Relaxed surfaces of CaB2C6 (Fmm2)

Miller indices refer to the conventional cell with roughly a = 5.2 Å, b = 8.9 Å, c = 9.0 Å. A slab's termination, or an adsorbate's site, needn't be the most stable one. Unless it was free, the lattice is the bulk crystal's, which may come from another functional.

A (010) slab with H added as an adsorbate (B8C24Ca4H), relaxed in r2SCAN with the first 19 atoms held:
37
Lattice="5.1879 0 0 -0.0849 8.9361 0 0 0 23.8706" pbc="T T F"
Ca 5.127 0.014 6.564
C 2.551 3.004 8.417
B 5.157 2.987 8.399
C 1.299 3.704 8.39
C 3.815 3.75 8.41
B 1.256 5.208 8.396
C 3.817 5.217 8.382
C 2.573 5.937 8.389
C 5.096 5.975 8.428
B 2.525 7.442 8.426
C 2.548 1.515 8.522
C 5.103 7.441 8.535
C 1.188 8.21 8.52
C 1.283 0.757 8.558
C 0.02 1.477 8.554
C 3.843 8.171 8.577
B 3.879 0.75 8.662
Ca 1.302 2.398 10.685
Ca 3.788 6.529 10.685
B 3.879 0.783 12.779
C 3.85 8.205 12.813
C 1.276 0.79 12.855
C 0.02 1.504 12.872
C 2.544 1.549 12.858
C 2.548 3.031 12.939
C 3.814 3.781 12.944
B 1.248 5.247 12.942
C 2.575 5.968 12.948
C 5.092 6.007 12.928
B 2.521 7.482 12.93
C 5.1 7.491 12.861
C 1.184 8.247 12.866
B 5.154 3.021 12.973
C 1.3 3.734 12.955
C 3.817 5.257 12.97
Ca 5.163 0.017 15.087
H 3.175 0.035 15.931

A (010) slab with H added as an adsorbate (B8C24Ca4H), relaxed in r2SCAN with the first 19 atoms held:
37
Lattice="5.1879 0 0 -0.0849 8.9361 0 0 0 23.8706" pbc="T T F"
Ca 5.127 0.014 6.564
C 2.551 3.004 8.417
B 5.157 2.987 8.399
C 1.299 3.704 8.39
C 3.815 3.75 8.41
B 1.256 5.208 8.396
C 3.817 5.217 8.382
C 2.573 5.937 8.389
C 5.096 5.975 8.428
B 2.525 7.442 8.426
C 2.548 1.515 8.522
C 5.103 7.441 8.535
C 1.188 8.21 8.52
C 1.283 0.757 8.558
C 0.02 1.477 8.554
C 3.843 8.171 8.577
B 3.879 0.75 8.662
Ca 1.302 2.398 10.685
Ca 3.788 6.529 10.685
B 3.841 0.781 12.838
C 1.234 0.781 12.869
C 2.496 1.546 12.93
C 5.168 1.5 12.928
B 2.49 7.479 12.935
C 5.067 7.491 12.87
C 1.147 8.244 12.867
C 3.81 8.206 12.854
C 1.257 3.721 13.019
B 1.222 5.235 13.016
C 2.544 5.97 12.977
C 5.056 6.009 12.993
C 2.469 2.993 13.057
B 5.137 2.994 13.064
C 3.786 5.298 13.079
C 3.776 3.771 13.315
H 3.827 3.725 14.427
Ca -0.073 8.892 14.999
